Relaxed structures: P42/n Zr3Si(100) on Fm-3m Au(100)

2 cells of Zr3Si(100) on 13 of Au(100), with [010] along [015]; the film is strained by −3.5% and −4.7% in the plane and +3.5% along its normal. The learned potential PET-MAD placed the film on the substrate, for up to three pairs of terminations. DFT then relaxed up to 6 Å on each side of the interface, with the rest of the substrate held and the rest of the film rigid, and the same atoms of each slab alone.

The interface (78 Au, 24 Si and 72 Zr atoms), relaxed in r2SCAN+rVV10:
174
Lattice="-8.722 -5.8147 0 5.8147 -8.722 0 0 0 43.2" pbc="T T F"
Au -1.451 -13.089 7.507
Au -4.358 -10.182 7.507
Au -1.451 -10.182 7.507
Au 1.456 -10.182 7.507
Au -7.266 -7.274 7.507
Au -4.358 -7.274 7.507
Au -1.451 -7.274 7.507
Au 1.456 -7.274 7.507
Au 4.364 -7.274 7.507
Au -4.358 -4.367 7.507
Au -1.451 -4.367 7.507
Au 1.456 -4.367 7.507
Au -1.451 -1.46 7.507
Au -2.906 -11.637 9.543
Au 0.001 -11.637 9.543
Au -5.814 -8.729 9.543
Au -2.906 -8.729 9.543
Au 0.001 -8.729 9.543
Au 2.908 -8.729 9.543
Au -5.814 -5.822 9.543
Au -2.906 -5.822 9.543
Au 0.001 -5.822 9.543
Au 2.908 -5.822 9.543
Au -2.906 -2.915 9.543
Au 0.001 -2.915 9.543
Au 0.001 -0.007 9.543
Au -1.447 -13.08 11.611
Au -4.354 -10.173 11.611
Au -1.447 -10.173 11.611
Au 1.46 -10.173 11.611
Au -7.262 -7.265 11.611
Au -4.354 -7.265 11.611
Au -1.447 -7.265 11.611
Au 1.46 -7.265 11.611
Au 4.368 -7.265 11.611
Au -4.354 -4.358 11.611
Au -1.447 -4.358 11.611
Au 1.46 -4.358 11.611
Au -1.447 -1.451 11.611
Au -0.135 -2.863 13.542
Au -2.872 -11.556 13.619
Au 0.09 -11.621 13.645
Au -5.711 -8.712 13.569
Au -0.027 -8.742 13.553
Au -8.607 -5.887 13.63
Au -5.769 -5.859 13.686
Au -2.909 -5.847 13.659
Au 2.913 -5.814 13.704
Au -2.843 -8.74 13.79
Au 2.87 -8.737 13.753
Au 0.056 -5.898 13.798
Au -2.968 -2.85 13.759
Au 1.364 -3.935 15.412
Au 4.611 -7.383 15.497
Au -1.294 -12.946 15.576
Au -1.579 -4.415 15.639
Au -4.44 -7.443 15.735
Au -0.957 -10.106 15.829
Au 0.989 -7.879 15.888
Au -4.388 -4.632 15.941
Au -1.206 -1.557 15.882
Au -1.649 -7.21 15.987
Au -3.679 -10.326 16.088
Au -7.16 -7.045 16.238
Au 1.854 -10.684 16.346
Au 2.677 -5.883 16.605
Au 3.047 -8.456 17.643
Au -5.642 -9.093 17.7
Au 0.014 -3.942 17.746
Au -2.61 -13.759 17.775
Au -0.283 -12.029 18.096
Au -2.643 -5.02 18.205
Au 0.146 -9.266 18.283
Au -3.204 -7.739 18.285
Au -5.412 -5.956 18.563
Au -2.511 -10.394 18.706
Au 0.945 -6.542 18.716
Au -1.979 -2.198 18.71
Zr 3.939 -6.087 19.169
Zr 1.031 -1.707 19.195
Si 4.687 -8.646 19.636
Si 1.783 -4.292 19.589
Zr -4.124 -3.322 20.138
Zr -1.187 -7.624 20.209
Zr 2.034 -8.835 20.314
Zr -1.673 -13.27 20.42
Zr -4.637 -8.94 20.449
Zr -0.892 -4.476 20.366
Zr -3.579 -6.111 20.843
Zr -0.621 -10.467 20.879
Si -3.25 -11.128 21.399
Si -6.184 -6.767 21.413
Zr 1.654 -6.098 21.593
Zr -1.252 -1.751 21.597
Zr 4.233 -7.601 22.189
Zr 1.316 -3.247 22.194
Si 0.196 -8.351 22.417
Si -2.753 -4.001 22.401
Zr -2.559 -8.869 22.764
Zr -5.478 -4.51 22.761
Zr 1.776 -10.5 23.128
Zr -1.139 -6.135 23.127
Zr -4.99 -10.703 23.551
Zr -7.903 -6.351 23.559
Zr -1.968 -11.726 23.766
Zr -4.876 -7.372 23.763
Si 4.013 -9.392 24.257
Si 1.105 -5.031 24.259
Zr -0.988 -3.216 24.446
Zr 1.933 -7.57 24.455
Zr -0.463 -9.153 25.023
Zr -3.371 -4.793 25.023
Si 0.42 -11.774 25.224
Si -2.487 -7.413 25.224
Zr -3.818 -12.978 25.685
Zr -6.725 -8.617 25.685
Zr -3.624 -9.756 25.962
Zr -6.531 -5.395 25.962
Zr 2.317 -10.151 26.291
Zr -0.59 -5.79 26.291
Zr 2.452 -5.537 26.745
Zr -0.455 -1.177 26.745
Si 0.931 -7.883 27.064
Si -1.977 -3.522 27.064
Zr -1.335 -11.238 27.228
Zr -4.243 -6.877 27.228
Zr -1.662 -8.215 27.945
Zr -4.569 -3.854 27.945
Si -3.927 -11.561 28.105
Si -6.835 -7.2 28.105
Zr 3.271 -8.093 28.431
Zr 0.364 -3.732 28.431
Zr -2.408 -13.656 28.881
Zr -5.315 -9.296 28.881
Zr 0.627 -9.691 29.209
Zr -2.28 -5.33 29.209
Zr 0.82 -6.467 29.482
Zr -2.088 -2.106 29.482
Si -0.511 -12.031 29.949
Si -3.419 -7.67 29.949
Zr -2.536 -10.293 30.147
Zr -5.443 -5.932 30.147
Zr 3.793 -6.056 30.723
Zr 0.885 -1.695 30.723
Si 4.603 -8.603 30.899
Si 1.696 -4.242 30.899
Zr -1.019 -7.706 31.395
Zr -3.926 -3.345 31.395
Zr 2.015 -8.772 31.649
Zr -0.892 -4.411 31.649
Zr -1.884 -13.309 32.016
Zr -4.792 -8.948 32.016
Zr -0.442 -10.623 32.451
Zr -3.349 -6.262 32.451
Si -3.206 -11.079 32.748
Si -6.114 -6.718 32.748
Zr 1.533 -6.031 32.929
Zr -1.375 -1.67 32.929
Zr 4.152 -7.513 33.625
Zr 1.245 -3.152 33.625
Si 0.241 -8.314 33.764
Si -2.666 -3.953 33.764
Zr -2.379 -8.943 34.222
Zr -5.286 -4.582 34.222
Zr 1.747 -10.475 34.547
Zr -1.16 -6.114 34.547
Zr -5.023 -10.6 34.815
Zr -7.93 -6.239 34.815
Zr -1.906 -11.851 34.942
Zr -4.814 -7.49 34.942
Si 3.953 -9.296 35.676
Zr 1.817 -7.464 35.705
Si 1.045 -4.935 35.676
Zr -1.09 -3.103 35.705

The strained slab of P42/n Zr3Si(100) alone (24 Si and 72 Zr atoms), relaxed in r2SCAN+rVV10:
96
Lattice="-8.722 -5.8147 0 5.8147 -8.722 0 0 0 30.24" pbc="T T F"
Si 4.699 -8.692 6.991
Zr 3.899 -6.163 6.952
Si 1.792 -4.331 6.991
Zr 0.992 -1.802 6.952
Zr -1.131 -7.601 7.791
Zr -4.038 -3.24 7.791
Zr 2.045 -8.866 7.872
Zr -0.862 -4.505 7.872
Zr -1.844 -13.311 8.123
Zr -4.751 -8.95 8.123
Zr -0.552 -10.478 8.523
Zr -3.459 -6.117 8.523
Si -3.233 -11.087 8.89
Si -6.14 -6.726 8.89
Zr 1.595 -6.09 9.073
Zr -1.312 -1.729 9.073
Zr 4.195 -7.581 9.749
Zr 1.288 -3.22 9.749
Si 0.237 -8.354 9.971
Si -2.67 -3.993 9.971
Zr -2.549 -8.811 10.237
Zr -5.457 -4.45 10.237
Zr 1.817 -10.496 10.67
Zr -1.091 -6.135 10.67
Zr -4.998 -10.646 11.038
Zr -7.906 -6.285 11.038
Zr -1.938 -11.754 11.261
Zr -4.846 -7.393 11.261
Si 4.03 -9.367 11.797
Si 1.123 -5.006 11.797
Zr 1.938 -7.55 11.989
Zr -0.969 -3.189 11.989
Zr -0.453 -9.142 12.552
Zr -3.36 -4.781 12.552
Si 0.431 -11.763 12.753
Si -2.477 -7.402 12.753
Zr -3.807 -12.966 13.214
Zr -6.715 -8.605 13.214
Zr -3.613 -9.745 13.492
Zr -6.52 -5.384 13.492
Zr 2.327 -10.14 13.821
Zr -0.58 -5.779 13.821
Zr 2.463 -5.526 14.274
Zr -0.445 -1.165 14.274
Si 0.941 -7.872 14.593
Si -1.966 -3.511 14.593
Zr -1.325 -11.226 14.757
Zr -4.232 -6.865 14.757
Zr -1.651 -8.204 15.474
Zr -4.559 -3.843 15.474
Si -3.917 -11.55 15.634
Si -6.824 -7.189 15.634
Zr 3.282 -8.082 15.96
Zr 0.374 -3.721 15.96
Zr -2.397 -13.645 16.41
Zr -5.305 -9.284 16.41
Zr 0.637 -9.68 16.738
Zr -2.27 -5.319 16.738
Zr 0.83 -6.455 17.011
Zr -2.077 -2.095 17.011
Si -0.501 -12.02 17.478
Si -3.408 -7.659 17.478
Zr -2.526 -10.282 17.676
Zr -5.433 -5.92 17.676
Zr 3.803 -6.044 18.252
Zr 0.896 -1.683 18.252
Si 4.613 -8.592 18.428
Si 1.706 -4.231 18.428
Zr -1.009 -7.694 18.924
Zr -3.916 -3.333 18.924
Zr 2.026 -8.761 19.178
Zr -0.882 -4.4 19.178
Zr -1.874 -13.298 19.545
Zr -4.781 -8.937 19.545
Zr -0.431 -10.611 19.98
Zr -3.339 -6.25 19.98
Si -3.196 -11.068 20.278
Si -6.103 -6.707 20.278
Zr 1.543 -6.019 20.458
Zr -1.364 -1.658 20.458
Zr 4.162 -7.502 21.154
Zr 1.255 -3.141 21.154
Si 0.251 -8.303 21.293
Si -2.656 -3.942 21.293
Zr -2.368 -8.932 21.751
Zr -5.276 -4.571 21.751
Zr 1.757 -10.463 22.077
Zr -1.15 -6.102 22.077
Zr -5.013 -10.588 22.344
Zr -7.92 -6.227 22.344
Zr -1.896 -11.84 22.471
Zr -4.803 -7.479 22.471
Si 3.963 -9.285 23.206
Zr 1.828 -7.452 23.234
Si 1.056 -4.924 23.206
Zr -1.08 -3.091 23.234

The interface (78 Au, 24 Si and 72 Zr atoms), relaxed in r2SCAN+rVV10:
174
Lattice="-8.722 -5.8147 0 5.8147 -8.722 0 0 0 43.2" pbc="T T F"
Au -1.451 -13.089 7.394
Au -4.358 -10.182 7.394
Au -1.451 -10.182 7.394
Au 1.456 -10.182 7.394
Au -7.266 -7.274 7.394
Au -4.358 -7.274 7.394
Au -1.451 -7.274 7.394
Au 1.456 -7.274 7.394
Au 4.364 -7.274 7.394
Au -4.358 -4.367 7.394
Au -1.451 -4.367 7.394
Au 1.456 -4.367 7.394
Au -1.451 -1.46 7.394
Au -2.906 -11.637 9.431
Au 0.001 -11.637 9.431
Au -5.814 -8.729 9.431
Au -2.906 -8.729 9.431
Au 0.001 -8.729 9.431
Au 2.908 -8.729 9.431
Au -5.814 -5.822 9.431
Au -2.906 -5.822 9.431
Au 0.001 -5.822 9.431
Au 2.908 -5.822 9.431
Au -2.906 -2.915 9.431
Au 0.001 -2.915 9.431
Au 0.001 -0.007 9.431
Au -1.447 -13.08 11.499
Au -4.354 -10.173 11.499
Au -1.447 -10.173 11.499
Au 1.46 -10.173 11.499
Au -7.262 -7.265 11.499
Au -4.354 -7.265 11.499
Au -1.447 -7.265 11.499
Au 1.46 -7.265 11.499
Au 4.368 -7.265 11.499
Au -4.354 -4.358 11.499
Au -1.447 -4.358 11.499
Au 1.46 -4.358 11.499
Au -1.447 -1.451 11.499
Au 5.775 -8.728 13.436
Au -2.974 -11.511 13.495
Au 0.036 -11.507 13.517
Au -5.708 -8.793 13.507
Au 2.886 -5.909 13.513
Au -5.702 -5.803 13.49
Au -0.002 -3.038 13.508
Au 2.823 -8.722 13.611
Au -2.847 -8.579 13.613
Au -0.065 -5.939 13.598
Au -2.923 -2.926 13.602
Au 0.018 -8.676 13.735
Au -2.854 -5.744 13.708
Au -1.512 -13.025 15.238
Au -7.186 -7.35 15.304
Au 1.458 -4.607 15.434
Au -1.368 -1.492 15.425
Au -4.369 -10.193 15.632
Au -1.547 -10.117 15.582
Au 4.295 -7.205 15.614
Au -4.335 -7.12 15.686
Au -4.522 -4.197 15.661
Au 1.567 -10.127 15.799
Au -1.355 -4.309 15.822
Au -1.432 -7.155 16.071
Au 1.633 -7.344 16.453
Au -8.418 -5.852 17.158
Au -6.095 -8.838 17.313
Au -0.721 -12.025 17.627
Au -0.204 -9.115 17.745
Au 0.474 -5.118 17.947
Au -3.133 -4.925 17.851
Au -2.326 -1.797 17.924
Au -3.038 -10.561 18.057
Au -3.58 -7.819 18.252
Au 3.968 -7.797 18.369
Au -5.891 -5.918 18.353
Au 3.063 -5.335 18.938
Au 0.554 -2.032 18.977
Zr -1.262 -6.852 19.199
Zr 1.335 -11.421 19.347
Zr 1.562 -8.157 19.61
Zr -2.403 -12.963 19.738
Zr -1.36 -3.831 19.721
Zr -5.552 -8.525 20.04
Zr -1.118 -10.007 20.221
Zr -3.967 -5.706 20.42
Si -3.757 -10.605 20.61
Zr 4.006 -9.787 20.74
Si -6.663 -6.178 20.823
Zr 1.05 -5.371 20.849
Zr 3.622 -6.971 21.507
Si -0.308 -7.734 21.611
Si -3.226 -3.381 21.673
Zr 0.727 -2.531 21.789
Zr -3.06 -8.317 21.91
Zr -0.162 -12.6 21.982
Zr 1.242 -9.892 22.347
Zr -1.649 -5.546 22.425
Zr -5.524 -10.115 22.897
Zr -8.468 -5.684 22.874
Zr -2.467 -11.212 22.977
Zr -5.345 -6.854 23.066
Si 3.459 -8.808 23.51
Si 0.573 -4.467 23.597
Zr 1.375 -6.997 23.723
Zr -1.545 -2.627 23.747
Zr -0.988 -8.584 24.25
Zr -3.894 -4.222 24.283
Si -0.096 -11.187 24.468
Si -2.99 -6.841 24.483
Zr 4.376 -6.599 24.976
Zr 1.469 -2.238 24.976
Zr -4.152 -9.192 25.254
Zr -7.059 -4.831 25.254
Zr 1.789 -9.587 25.583
Zr -1.118 -5.226 25.583
Zr 4.832 -9.335 26.036
Zr 1.924 -4.974 26.036
Si 0.403 -7.319 26.355
Si -2.505 -2.958 26.355
Zr -1.863 -10.674 26.52
Zr -4.771 -6.313 26.52
Zr 0.718 -12.012 27.237
Zr -2.19 -7.651 27.237
Si -4.455 -10.997 27.396
Si -7.363 -6.636 27.396
Zr 2.743 -7.529 27.722
Zr -0.164 -3.168 27.722
Zr -2.936 -13.093 28.172
Zr -5.843 -8.732 28.172
Zr 0.099 -9.127 28.5
Zr -2.808 -4.766 28.5
Zr 3.199 -10.264 28.773
Zr 0.292 -5.903 28.773
Si -1.039 -11.467 29.24
Si -3.947 -7.106 29.24
Zr -3.064 -9.729 29.438
Zr -5.971 -5.368 29.438
Zr 3.268 -5.51 30.006
Zr 0.36 -1.149 30.006
Si 4.084 -8.058 30.207
Si 1.177 -3.697 30.207
Zr 1.37 -11.517 30.692
Zr -1.537 -7.156 30.692
Zr 1.492 -8.221 30.949
Zr -1.415 -3.86 30.949
Zr -2.422 -12.743 31.28
Zr -5.329 -8.382 31.28
Zr -0.967 -10.028 31.747
Zr -3.875 -5.667 31.747
Si -3.747 -10.536 32.022
Si -6.654 -6.175 32.022
Zr 3.94 -9.856 32.238
Zr 1.033 -5.495 32.238
Zr 3.604 -6.985 32.9
Zr 0.696 -2.624 32.9
Si -0.228 -7.8 33.163
Si -3.135 -3.439 33.163
Zr -3.013 -8.309 33.357
Zr -5.921 -3.947 33.357
Zr 1.355 -9.938 34.023
Zr -1.552 -5.577 34.023
Zr -5.539 -10.031 34.064
Zr -8.446 -5.67 34.064
Zr -2.583 -11.256 34.365
Zr -5.49 -6.895 34.365
Si 3.563 -8.717 34.988
Si 0.656 -4.356 34.988
Zr 1.43 -6.902 35.123
Zr -1.478 -2.541 35.123
Zr -1.103 -8.628 35.607
Zr -4.011 -4.267 35.607
Si -0.277 -11.23 35.79
Si -3.184 -6.869 35.79

The strained slab of P42/n Zr3Si(100) alone (24 Si and 72 Zr atoms), relaxed in r2SCAN+rVV10:
96
Lattice="-8.722 -5.8147 0 5.8147 -8.722 0 0 0 30.24" pbc="T T F"
Zr 1.416 -11.275 6.994
Zr -1.49 -6.914 6.993
Zr 1.544 -8.293 7.19
Zr -1.363 -3.932 7.19
Zr -2.576 -12.954 7.507
Zr -5.483 -8.593 7.507
Zr -1.09 -10.008 7.798
Zr -3.997 -5.648 7.799
Si -3.769 -10.608 8.095
Si -6.677 -6.247 8.095
Zr 3.997 -9.82 8.296
Zr 1.09 -5.459 8.296
Zr 3.606 -6.977 9.031
Zr 0.698 -2.616 9.031
Si -0.285 -7.789 9.19
Si -3.193 -3.428 9.19
Zr -0.158 -12.647 9.365
Zr -3.066 -8.286 9.365
Zr 1.275 -9.934 9.9
Zr -1.632 -5.573 9.9
Zr -5.535 -10.082 10.31
Zr -8.442 -5.721 10.31
Zr -2.449 -11.25 10.463
Zr -5.356 -6.889 10.463
Si 3.487 -8.819 11.024
Si 0.579 -4.458 11.024
Zr 1.393 -6.996 11.215
Zr -1.514 -2.635 11.215
Zr -0.997 -8.614 11.765
Zr -3.904 -4.253 11.765
Si -0.096 -11.222 11.94
Si -3.004 -6.861 11.939
Zr 4.377 -6.618 12.444
Zr 1.47 -2.257 12.444
Zr -4.151 -9.211 12.722
Zr -7.058 -4.85 12.722
Zr 1.79 -9.606 13.051
Zr -1.117 -5.245 13.051
Zr 4.833 -9.354 13.504
Zr 1.925 -4.993 13.504
Si 0.403 -7.339 13.824
Si -2.504 -2.978 13.824
Zr -1.863 -10.693 13.988
Zr -4.77 -6.332 13.988
Zr 0.719 -12.031 14.705
Zr -2.189 -7.67 14.705
Si -4.454 -11.017 14.864
Si -7.362 -6.655 14.864
Zr 2.744 -7.548 15.19
Zr -0.163 -3.187 15.19
Zr -2.935 -13.112 15.64
Zr -5.842 -8.751 15.64
Zr 0.1 -9.147 15.968
Zr -2.808 -4.786 15.968
Zr 3.2 -10.283 16.241
Zr 0.292 -5.922 16.241
Si -1.038 -11.486 16.708
Si -3.946 -7.125 16.708
Zr -3.063 -9.748 16.906
Zr -5.97 -5.387 16.906
Zr 3.269 -5.529 17.475
Zr 0.361 -1.168 17.475
Si 4.085 -8.077 17.675
Si 1.178 -3.716 17.675
Zr 1.371 -11.536 18.16
Zr -1.536 -7.175 18.16
Zr 1.493 -8.24 18.417
Zr -1.414 -3.879 18.417
Zr -2.421 -12.762 18.748
Zr -5.328 -8.401 18.748
Zr -0.967 -10.047 19.215
Zr -3.874 -5.686 19.215
Si -3.746 -10.555 19.49
Si -6.653 -6.194 19.49
Zr 3.941 -9.875 19.707
Zr 1.034 -5.514 19.707
Zr 3.604 -7.004 20.368
Zr 0.697 -2.643 20.368
Si -0.227 -7.819 20.631
Si -3.134 -3.458 20.631
Zr -3.012 -8.328 20.825
Zr -5.92 -3.967 20.825
Zr -5.538 -10.05 21.532
Zr 1.356 -9.957 21.491
Zr -8.445 -5.689 21.532
Zr -1.551 -5.596 21.491
Zr -2.582 -11.275 21.833
Zr -5.489 -6.914 21.833
Si 3.564 -8.736 22.457
Si 0.657 -4.375 22.457
Zr 1.43 -6.921 22.591
Zr -1.477 -2.56 22.591
Zr -1.103 -8.647 23.075
Zr -4.01 -4.286 23.075
Si -0.276 -11.249 23.259
Si -3.184 -6.888 23.259

The interface (78 Au, 24 Si and 72 Zr atoms), relaxed in r2SCAN+rVV10:
174
Lattice="-8.722 -5.8147 0 5.8147 -8.722 0 0 0 43.2" pbc="T T F"
Au -1.451 -13.089 7.565
Au -4.358 -10.182 7.565
Au -1.451 -10.182 7.565
Au 1.456 -10.182 7.565
Au -7.266 -7.274 7.565
Au -4.358 -7.274 7.565
Au -1.451 -7.274 7.565
Au 1.456 -7.274 7.565
Au 4.364 -7.274 7.565
Au -4.358 -4.367 7.565
Au -1.451 -4.367 7.565
Au 1.456 -4.367 7.565
Au -1.451 -1.46 7.565
Au -2.906 -11.637 9.602
Au 0.001 -11.637 9.602
Au -5.814 -8.729 9.602
Au -2.906 -8.729 9.602
Au 0.001 -8.729 9.602
Au 2.908 -8.729 9.602
Au -5.814 -5.822 9.602
Au -2.906 -5.822 9.602
Au 0.001 -5.822 9.602
Au 2.908 -5.822 9.602
Au -2.906 -2.915 9.602
Au 0.001 -2.915 9.602
Au 0.001 -0.007 9.602
Au -1.447 -13.08 11.67
Au -4.354 -10.173 11.67
Au -1.447 -10.173 11.67
Au 1.46 -10.173 11.67
Au -7.262 -7.265 11.67
Au -4.354 -7.265 11.67
Au -1.447 -7.265 11.67
Au 1.46 -7.265 11.67
Au 4.368 -7.265 11.67
Au -4.354 -4.358 11.67
Au -1.447 -4.358 11.67
Au 1.46 -4.358 11.67
Au -1.447 -1.451 11.67
Au -2.938 -11.599 13.747
Au -0.057 -11.624 13.73
Au -0.03 -8.727 13.734
Au 2.874 -8.691 13.669
Au -8.711 -5.812 13.686
Au -5.81 -5.807 13.727
Au -2.894 -5.84 13.729
Au 0.026 -5.797 13.715
Au 2.926 -5.751 13.723
Au -2.919 -2.931 13.663
Au 0.059 -2.906 13.678
Au -2.9 -8.753 13.774
Au -5.769 -8.728 13.758
Au 1.477 -10.207 15.691
Au -7.328 -7.329 15.734
Au -4.355 -7.275 15.749
Au 4.29 -7.33 15.711
Au 1.494 -7.14 15.742
Au -4.375 -4.252 15.718
Au -1.295 -4.244 15.708
Au -1.528 -1.478 15.658
Au -1.57 -13.07 15.765
Au -1.387 -7.231 15.752
Au -1.479 -10.263 15.893
Au 1.461 -4.354 15.922
Au -4.408 -10.27 15.961
Au -2.76 -5.528 17.534
Au 0.144 -8.693 17.581
Au -5.896 -5.718 17.61
Au -2.956 -8.727 17.808
Au -0.134 -0.457 17.813
Au -5.921 -8.613 17.877
Au 2.973 -8.552 17.88
Au -3.285 -12.034 17.957
Au -2.357 -2.816 18.133
Au 2.267 -5.755 18.342
Au -0.676 -11.591 18.543
Si 1.489 -10.255 19.108
Au -0.373 -6.334 19.121
Au 0.23 -2.877 19.231
Si -2.807 -6.893 19.452
Zr -4.415 -4.394 19.584
Zr -4.32 -10.209 19.833
Zr -1.168 -9.147 19.986
Zr -7.257 -5.916 20.025
Si 4.826 -7.305 20.091
Si -6.262 -8.494 20.328
Zr 4.08 -9.862 20.477
Zr 1.754 -7.924 20.48
Zr -1.716 -4.234 20.835
Zr 1.255 -5.029 21.051
Zr -1.871 -11.615 21.361
Zr -4.443 -7.025 21.481
Zr 1.346 -11.002 21.759
Zr -1.333 -6.861 21.905
Si -2.904 -9.213 22.131
Si -5.837 -4.735 22.065
Zr 0.657 -2.22 22.29
Zr 3.707 -6.463 22.363
Zr -2.71 -13.963 22.838
Zr -5.473 -9.465 22.969
Si -1.967 -2.582 23.003
Si 1.072 -6.968 23.075
Zr -0.511 -9.327 23.351
Zr -3.479 -4.929 23.428
Zr 2.537 -9.064 23.831
Zr -0.404 -4.679 23.852
Zr -6.11 -6.53 24.243
Zr -3.144 -10.912 24.354
Zr -0.111 -12.039 24.468
Zr -3.013 -7.682 24.498
Si 4.411 -7.45 24.966
Si 1.503 -3.089 24.966
Zr 2.368 -5.72 25.162
Zr -0.54 -1.359 25.162
Zr -0.022 -7.311 25.733
Zr -2.929 -2.95 25.733
Si 0.806 -9.848 25.933
Si -2.101 -5.487 25.933
Zr -1.935 -13.298 26.394
Zr -4.842 -8.937 26.394
Zr -1.794 -9.996 26.672
Zr -4.701 -5.635 26.672
Zr 3.034 -8.722 27.001
Zr 0.127 -4.361 27.001
Zr -4.285 -11.825 27.454
Zr -7.192 -7.464 27.454
Si 1.687 -6.513 27.774
Si -1.221 -2.152 27.774
Zr 0.626 -11.675 27.938
Zr -2.281 -7.314 27.938
Zr 0.384 -8.778 28.655
Zr -2.524 -4.417 28.655
Si -3.577 -9.582 28.814
Si -6.484 -5.221 28.814
Zr 5.301 -8.633 29.14
Zr 2.393 -4.272 29.14
Zr -2.019 -11.735 29.59
Zr -4.926 -7.374 29.59
Zr 2.808 -10.459 29.918
Zr -0.099 -6.098 29.918
Zr 2.951 -7.16 30.191
Zr 0.044 -2.799 30.191
Si 0.204 -10.601 30.671
Si -2.703 -6.24 30.671
Zr -1.872 -8.775 30.868
Zr -4.779 -4.414 30.868
Zr -4.264 -10.379 31.421
Zr -7.172 -6.018 31.421
Si -3.39 -13.009 31.61
Si -6.298 -8.648 31.61
Zr 1.124 -8.418 32.131
Zr -1.783 -4.057 32.131
Zr 4.15 -9.507 32.32
Zr 1.242 -5.146 32.32
Zr -1.504 -11.388 32.708
Zr -4.412 -7.027 32.708
Zr 1.522 -11.09 33.239
Zr -1.386 -6.729 33.239
Si -2.908 -9.132 33.464
Si -5.815 -4.771 33.464
Zr 3.596 -6.587 33.602
Zr 0.688 -2.226 33.602
Zr -2.67 -13.848 34.357
Zr -5.577 -9.487 34.357
Si 1.054 -6.946 34.518
Si -1.853 -2.585 34.518
Zr -0.526 -9.2 34.846
Zr -3.433 -4.838 34.846
Zr 2.707 -8.967 35.11
Zr -0.201 -4.606 35.11
Zr -3.073 -10.984 35.489
Zr -5.98 -6.623 35.489
Zr -0.372 -12.06 35.662
Zr -3.28 -7.699 35.662

The strained slab of P42/n Zr3Si(100) alone (24 Si and 72 Zr atoms), relaxed in r2SCAN+rVV10:
96
Lattice="-8.722 -5.8147 0 5.8147 -8.722 0 0 0 30.24" pbc="T T F"
Si 0.419 -10.484 7.001
Si -2.489 -6.123 7.001
Zr -1.659 -8.699 7.229
Zr -4.567 -4.338 7.229
Zr -4.378 -10.343 7.649
Zr -7.286 -5.982 7.649
Si -3.488 -12.967 7.768
Si -6.396 -8.606 7.768
Zr 1.282 -8.31 8.408
Zr -1.625 -3.949 8.409
Zr -1.494 -11.448 8.739
Zr 4.082 -9.449 8.672
Zr -4.401 -7.087 8.739
Zr 1.173 -5.088 8.672
Zr 1.546 -11.153 9.476
Zr -1.361 -6.792 9.476
Si -2.874 -9.179 9.615
Si -5.781 -4.818 9.615
Zr 3.596 -6.561 9.864
Zr 0.689 -2.2 9.864
Zr -2.58 -13.778 10.523
Zr -5.487 -9.417 10.523
Si 0.995 -6.968 10.747
Si -1.912 -2.607 10.747
Zr -0.544 -9.334 11.015
Zr -3.451 -4.973 11.015
Zr 2.526 -9.042 11.479
Zr -0.381 -4.681 11.479
Zr -3.181 -10.89 11.815
Zr -6.088 -6.529 11.814
Zr -0.086 -12.05 12.059
Zr -2.994 -7.689 12.059
Si 4.417 -7.432 12.565
Si 1.509 -3.071 12.565
Zr 2.373 -5.702 12.76
Zr -0.534 -1.341 12.76
Zr -0.016 -7.293 13.331
Zr -2.923 -2.932 13.331
Si 0.812 -9.83 13.531
Si -2.095 -5.469 13.531
Zr -1.929 -13.28 13.992
Zr -4.836 -8.919 13.992
Zr -1.788 -9.979 14.27
Zr -4.695 -5.617 14.27
Zr 3.04 -8.704 14.599
Zr 0.133 -4.343 14.599
Zr -4.279 -11.807 15.052
Zr -7.186 -7.446 15.052
Si 1.692 -6.495 15.372
Si -1.215 -2.134 15.372
Zr 0.632 -11.658 15.536
Zr -2.275 -7.296 15.536
Zr 0.389 -8.76 16.253
Zr -2.518 -4.399 16.253
Si -3.571 -9.565 16.412
Si -6.478 -5.204 16.412
Zr 5.307 -8.615 16.738
Zr 2.399 -4.254 16.738
Zr -2.013 -11.717 17.189
Zr -4.92 -7.356 17.189
Zr 2.814 -10.441 17.516
Zr -0.093 -6.08 17.516
Zr 2.957 -7.142 17.789
Zr 0.05 -2.781 17.789
Si 0.21 -10.583 18.269
Si -2.697 -6.222 18.269
Zr -1.866 -8.757 18.466
Zr -4.774 -4.396 18.466
Zr -4.258 -10.361 19.019
Zr -7.166 -6 19.019
Si -3.384 -12.991 19.208
Si -6.292 -8.63 19.208
Zr 1.13 -8.4 19.729
Zr -1.777 -4.039 19.729
Zr 4.156 -9.489 19.919
Zr 1.248 -5.128 19.919
Zr -1.499 -11.37 20.306
Zr -4.406 -7.009 20.306
Zr 1.527 -11.072 20.837
Zr -1.38 -6.711 20.837
Si -2.902 -9.114 21.062
Si -5.809 -4.753 21.062
Zr 3.602 -6.569 21.2
Zr 0.694 -2.208 21.2
Zr -2.664 -13.83 21.955
Zr -5.572 -9.469 21.955
Si 1.06 -6.928 22.116
Si -1.848 -2.567 22.116
Zr -0.52 -9.182 22.445
Zr -3.428 -4.821 22.445
Zr 2.712 -8.949 22.708
Zr -0.195 -4.588 22.708
Zr -3.067 -10.966 23.087
Zr -5.974 -6.605 23.087
Zr -0.366 -12.043 23.26
Zr -3.274 -7.681 23.26
